Relaxed structures: P4/mmm TiAl(110) on Cmc21 SrBi2Ta2O9(100)

2 cells of TiAl(110) on 1 of SrBi2Ta2O9(100), with [1-11] along [001]; the film is strained by −1.5% and −3.8% in the plane and +2.9% along its normal. The learned potential PET-MAD placed the film on the substrate, for up to three pairs of terminations. DFT then relaxed up to 6 Å on each side of the interface, with the rest of the substrate held and the rest of the film rigid, and the same atoms of each slab alone.

The strained slab of P4/mmm TiAl(110) alone (12 Al and 12 Ti atoms), relaxed in r2SCAN+rVV10:
24
Lattice="5.518 0 0 0 5.5331 0 0 0 24" pbc="T T F"
Ti 1.313 2.484 6.933
Al 4.072 2.484 6.924
Al 1.313 5.25 6.924
Ti 4.072 5.25 6.933
Al 2.693 1.101 8.911
Al 5.452 3.868 8.911
Ti 5.453 1.101 8.962
Ti 2.694 3.868 8.962
Ti 1.315 2.485 10.995
Al 4.074 2.485 10.981
Al 1.315 5.252 10.981
Ti 4.074 5.252 10.995
Al 2.695 1.103 13.01
Ti 5.454 1.102 13.002
Ti 2.695 3.868 13.002
Al 5.454 3.87 13.01
Ti 1.314 2.486 15.032
Ti 4.073 5.253 15.032
Al 4.073 2.487 15.071
Al 1.314 5.254 15.071
Al 2.689 1.102 17.071
Ti 5.447 1.101 17.061
Ti 2.688 3.867 17.061
Al 5.448 3.868 17.071
